Relaxed crystal structures

Ni4MoO5 (I4/m), relaxed in r2SCAN+U:
{"group": "I4/m", "cell": {"a": 6.719, "c": 4.363}, "sites": [["Mo", "2a", 0, 0, 0], ["Ni", "8h", 0.1952, 0.4008, 0], ["O", "2b", 0, 0, 0.5], ["O", "8h", 0.3012, 0.1027, 0]]}

Ni3Mo2O6 (C2/m), relaxed in r2SCAN+U:
{"group": "C2/m", "cell": {"a": 5.173, "b": 8.933, "c": 5.366, "beta": 108.59}, "sites": [["Mo", "4g", 0, 0.168, 0], ["Ni", "2c", 0, 0, 0.5], ["Ni", "4h", 0, 0.341, 0.5], ["O", "4i", 0.2357, 0, 0.2668], ["O", "8j", 0.2669, 0.3223, 0.2679]]}

Li4MoO5 (C2/c), relaxed in r2SCAN+U:
{"group": "C2/c", "cell": {"a": 5.06, "b": 14.417, "c": 5.751, "beta": 124.43}, "sites": [["Mo", "4e", 0, 0.1071, 0.25], ["Li", "4e", 0, 0.3058, 0.25], ["Li", "4e", 0, 0.5007, 0.25], ["Li", "4e", 0, 0.7028, 0.25], ["Li", "4e", 0, 0.9025, 0.25], ["O", "4a", 0, 0, 0], ["O", "8f", -0.0014, 0.1922, 0.4877], ["O", "8f", 0.4476, 0.0984, 0.4738]]}

Li4MoO5 (Cc), relaxed in r2SCAN+U:
{"group": "Cc", "cell": {"a": 5.075, "b": 14.499, "c": 5.784, "beta": 124.48}, "sites": [["Mo", "4a", 0, 0.109, 0.27], ["Li", "4a", 0.0271, 0.3065, 0.2556], ["Li", "4a", 0.0066, 0.5005, 0.2456], ["Li", "4a", -0.013, 0.7037, 0.2491], ["Li", "4a", 0.0399, 0.9013, 0.2766], ["O", "4a", 0.002, -0.0047, 0.9827], ["O", "4a", 0.999, 0.1951, 0.4938], ["O", "4a", 0.0035, 0.1905, 0.0165], ["O", "4a", 0.4428, 0.0988, 0.4626], ["O", "4a", 0.5541, 0.0986, 0.0183]]}

Li3MoO4 (Pc), relaxed in r2SCAN+U:
{"group": "Pc", "cell": {"a": 5.208, "b": 5.859, "c": 5.18, "beta": 111.47}, "sites": [["Li", "2a", 0, 0.1042, 0], ["Li", "2a", 0.0157, 0.3718, 0.4602], ["Li", "2a", 0.5502, 0.1317, 0.4845], ["Mo", "2a", 0.4982, 0.346, 0.9743], ["O", "2a", 0.26, 0.1395, 0.7643], ["O", "2a", 0.2913, 0.3814, 0.2428], ["O", "2a", 0.7306, 0.3923, 0.7515], ["O", "2a", 0.7582, 0.1369, 0.2259]]}
